Relaxed structures: Pnna SnWO4(010) on Pca21 HfO2(210)

2 cells of SnWO4(010) on 1 of HfO2(210), with [001] along [001]; the film is strained by +1.6% and +1.1% in the plane and −0.7% along its normal. The learned potential PET-MAD placed the film on the substrate, for up to three pairs of terminations. DFT then relaxed up to 6 Å on each side of the interface, with the rest of the substrate held and the rest of the film rigid, and the same atoms of each slab alone.

The interface (32 Hf, 128 O, 16 Sn and 16 W atoms), relaxed in r2SCAN+rVV10:
192
Lattice="5.0371 0 0 0 11.3077 0 0 0 56" pbc="T T F"
O 1.145 0.818 7.118
O 0.89 6.325 7.12
Hf 0.137 10.591 7.789
Hf 2.059 5.002 7.945
O 1.354 8.991 7.902
O 0.923 3.382 8.086
O 3.919 8.879 8.059
O 3.427 3.358 8.165
O 3.421 0.025 8.476
Hf 2.258 1.742 8.509
Hf 0.121 7.396 8.628
O 3.447 6.15 8.833
Hf 2.619 9.496 9.495
O 0.978 5.498 9.639
O 0.901 10.839 9.598
Hf 4.829 3.634 9.781
O 1.148 2.039 10.209
O 1.318 8.009 10.332
O 3.681 1.97 10.408
O 3.848 7.971 10.52
O 3.191 4.414 10.826
Hf 2.591 6.344 10.856
O 3.268 10.613 11.132
Hf 4.982 0.486 11.179
O 0.644 3.852 11.846
Hf 2.443 2.752 11.914
Hf 0.015 8.207 12.199
O 0.719 10.094 12.207
O 1.261 6.49 12.514
O 1.261 1.196 12.702
O 3.779 6.416 12.656
O 3.779 1.123 12.843
O 3.213 8.821 13.123
Hf 2.522 10.729 13.147
Hf 0.003 4.918 13.45
O 3.213 3.809 13.457
Hf 2.522 7.142 14.224
O 0.694 8.252 14.217
Hf 0.003 1.331 14.526
O 0.694 3.239 14.551
O 1.261 10.938 14.83
O 1.261 5.644 15.018
O 3.779 10.864 14.972
O 3.779 5.571 15.159
O 3.213 1.961 15.439
Hf 2.522 3.869 15.463
O 3.213 8.257 15.773
Hf 0.003 9.366 15.766
Hf 2.522 0.283 16.54
O 0.694 1.392 16.533
Hf 0.003 5.779 16.842
O 0.694 7.687 16.867
O 1.261 4.078 17.147
O 3.779 4.004 17.288
O 1.261 10.092 17.334
O 3.779 10.018 17.475
O 3.213 6.409 17.755
Hf 2.522 8.317 17.78
O 3.213 1.397 18.089
Hf 0.003 2.506 18.082
O 0.694 5.839 18.849
Hf 2.522 4.73 18.856
O 0.694 0.827 19.183
Hf 0.003 10.227 19.158
O 1.261 8.525 19.463
O 3.779 8.452 19.604
O 1.261 3.232 19.65
O 3.791 3.142 19.821
Hf 2.516 1.458 20.115
O 3.224 10.858 20.085
O 3.181 5.827 20.423
Hf 4.996 6.901 20.389
Hf 2.493 9.153 21.135
O 0.741 10.319 21.175
Hf 5.03 3.365 21.512
O 0.657 5.251 21.525
O 1.266 1.722 21.78
O 1.211 7.66 21.911
O 3.797 1.569 21.989
O 3.708 7.602 22.108
O 3.244 4.006 22.427
Hf 2.446 5.898 22.52
O 3.342 10.208 22.703
Hf 0.082 0.126 22.752
Hf 2.568 2.34 23.565
O 0.822 3.488 23.64
Hf 4.965 7.768 23.701
O 0.873 9.614 23.811
O 1.424 0.74 24.145
O 1.164 6.222 24.14
O 3.714 6.07 24.176
O 3.899 0.639 24.517
Hf 2.615 10.332 24.538
Hf 4.901 4.739 24.991
O 3.626 8.719 24.98
O 3.517 3.243 25.079
Sn 4.809 1.721 26.177
Sn 0.08 8.285 26.68
O 4.89 4.778 26.997
O 3.115 1.528 27.288
O 4.568 10.173 27.349
O 3.389 7.532 27.446
O 1.237 3.117 28.455
O 1.505 6.036 28.532
O 1.434 0.294 28.612
O 1.173 8.669 28.619
W 0.205 4.882 28.907
W 2.585 2.057 28.969
W 2.658 7.682 29.113
W 0.103 10.553 29.106
O 3.803 3.342 29.279
O 3.995 6.085 29.466
O 3.981 0.511 29.587
O 3.706 9.034 29.659
O 0.876 4.489 30.615
O 1.933 1.693 30.719
O 1.974 7.238 30.833
O 0.854 10.101 30.778
Sn 0.313 2.483 31.911
Sn 2.493 5.312 31.912
Sn 0.313 8.137 31.911
Sn 2.493 10.966 31.912
O 0.885 0.486 33.125
O 1.917 3.317 33.124
O 0.885 6.14 33.125
O 1.917 8.971 33.124
O 3.939 1.804 34.265
O 3.905 4.628 34.269
O 3.939 7.458 34.265
O 3.905 10.282 34.269
W 0.144 0.092 34.812
W 2.66 2.92 34.812
W 0.144 5.746 34.812
W 2.66 8.574 34.812
O 1.374 1.812 35.361
O 1.43 4.64 35.367
O 1.374 7.466 35.361
O 1.43 10.294 35.367
O 4.433 0.491 36.505
O 3.405 3.311 36.506
O 4.433 6.145 36.505
O 3.405 8.965 36.506
Sn 5.013 2.457 37.703
Sn 2.832 5.287 37.706
Sn 5.013 8.111 37.703
Sn 2.832 10.941 37.706
O 3.408 1.631 38.919
O 4.432 4.448 38.919
O 3.408 7.285 38.919
O 4.432 10.102 38.919
O 1.415 0.312 40.051
O 1.383 3.136 40.054
O 1.415 5.965 40.051
O 1.383 8.79 40.054
W 2.662 2.021 40.606
W 0.141 4.848 40.604
W 2.662 7.675 40.606
W 0.141 10.502 40.604
O 3.896 0.303 41.162
O 3.942 3.131 41.164
O 3.896 5.956 41.162
O 3.942 8.785 41.164
O 1.912 1.62 42.297
O 0.893 4.458 42.297
O 1.912 7.274 42.297
O 0.893 10.112 42.297
Sn 0.313 2.483 43.5
Sn 2.493 5.312 43.5
Sn 0.313 8.137 43.5
Sn 2.493 10.966 43.5
O 0.88 0.516 44.654
O 1.909 3.345 44.727
O 0.88 6.17 44.654
O 1.909 8.999 44.727
O 3.791 1.538 45.814
O 4.175 4.336 45.776
O 3.791 7.192 45.814
O 4.175 9.99 45.776
W 0.133 0.038 46.341
W 0.133 5.691 46.341
W 2.64 2.804 46.382
W 2.64 8.457 46.382
O 1.286 1.797 46.916
O 1.286 7.45 46.916
O 1.628 4.78 46.955
O 1.628 10.434 46.955
O 4.378 0.238 47.987
O 3.302 3.227 48.037
O 4.378 5.892 47.987
O 3.302 8.881 48.037
Sn 2.694 5.052 48.872
Sn 2.694 10.706 48.872

The strained slab of Pnna SnWO4(010) alone (64 O, 16 Sn and 16 W atoms), relaxed in r2SCAN+rVV10:
96
Lattice="5.0371 0 0 0 11.3077 0 0 0 35.84" pbc="T T F"
Sn 0.14 2.732 6.78
Sn 0.14 8.387 6.781
O 3.473 1.905 7.627
O 4.549 4.551 7.584
O 3.473 7.559 7.627
O 4.549 10.206 7.584
O 1.511 0.368 8.676
O 1.197 3.034 8.677
O 1.512 6.022 8.676
O 1.198 8.688 8.677
W 0.18 4.993 9.234
W 0.18 10.647 9.233
W 2.698 2.104 9.284
W 2.698 7.758 9.285
O 4.056 0.605 9.804
O 3.685 3.464 9.844
O 4.057 6.259 9.805
O 3.685 9.118 9.844
O 0.922 4.459 10.879
O 0.922 10.113 10.879
O 1.934 1.627 10.961
O 1.935 7.281 10.962
Sn 0.329 2.503 12.122
Sn 2.51 5.332 12.123
Sn 0.329 8.157 12.122
Sn 2.51 10.986 12.123
O 0.902 0.506 13.336
O 1.933 3.337 13.335
O 0.902 6.16 13.336
O 1.933 8.991 13.335
O 3.956 1.825 14.476
O 3.921 4.648 14.48
O 3.956 7.478 14.476
O 3.921 10.302 14.48
W 0.161 0.112 15.023
W 2.676 2.94 15.023
W 0.161 5.766 15.023
W 2.676 8.594 15.023
O 1.39 1.832 15.572
O 1.447 4.66 15.578
O 1.39 7.486 15.572
O 1.447 10.314 15.578
O 4.449 0.511 16.716
O 3.422 3.331 16.717
O 4.449 6.165 16.716
O 3.422 8.985 16.717
Sn 5.029 2.477 17.914
Sn 2.848 5.308 17.917
Sn 5.029 8.131 17.914
Sn 2.848 10.961 17.917
O 3.424 1.651 19.129
O 4.448 4.468 19.13
O 3.424 7.305 19.129
O 4.448 10.122 19.13
O 1.431 0.332 20.262
O 1.399 3.156 20.265
O 1.431 5.986 20.262
O 1.399 8.81 20.265
W 2.678 2.042 20.817
W 0.158 4.868 20.815
W 2.678 7.695 20.817
W 0.158 10.522 20.815
O 3.912 0.323 21.373
O 3.958 3.151 21.375
O 3.912 5.977 21.373
O 3.958 8.805 21.375
O 1.928 1.64 22.508
O 0.909 4.478 22.508
O 1.928 7.294 22.508
O 0.909 10.132 22.508
Sn 0.329 2.503 23.711
Sn 2.51 5.332 23.711
Sn 0.329 8.157 23.711
Sn 2.51 10.986 23.711
O 0.896 0.536 24.865
O 1.926 3.365 24.938
O 0.896 6.19 24.865
O 1.926 9.019 24.938
O 3.807 1.558 26.025
O 4.191 4.356 25.987
O 3.807 7.212 26.025
O 4.191 10.01 25.987
W 0.149 0.058 26.552
W 2.656 2.824 26.593
W 0.149 5.712 26.552
W 2.656 8.477 26.593
O 1.303 1.817 27.126
O 1.303 7.471 27.126
O 1.644 4.8 27.166
O 1.644 10.454 27.166
O 4.394 0.258 28.198
O 3.318 3.247 28.248
O 4.394 5.912 28.198
O 3.318 8.901 28.248
Sn 2.71 5.072 29.082
Sn 2.71 10.726 29.082
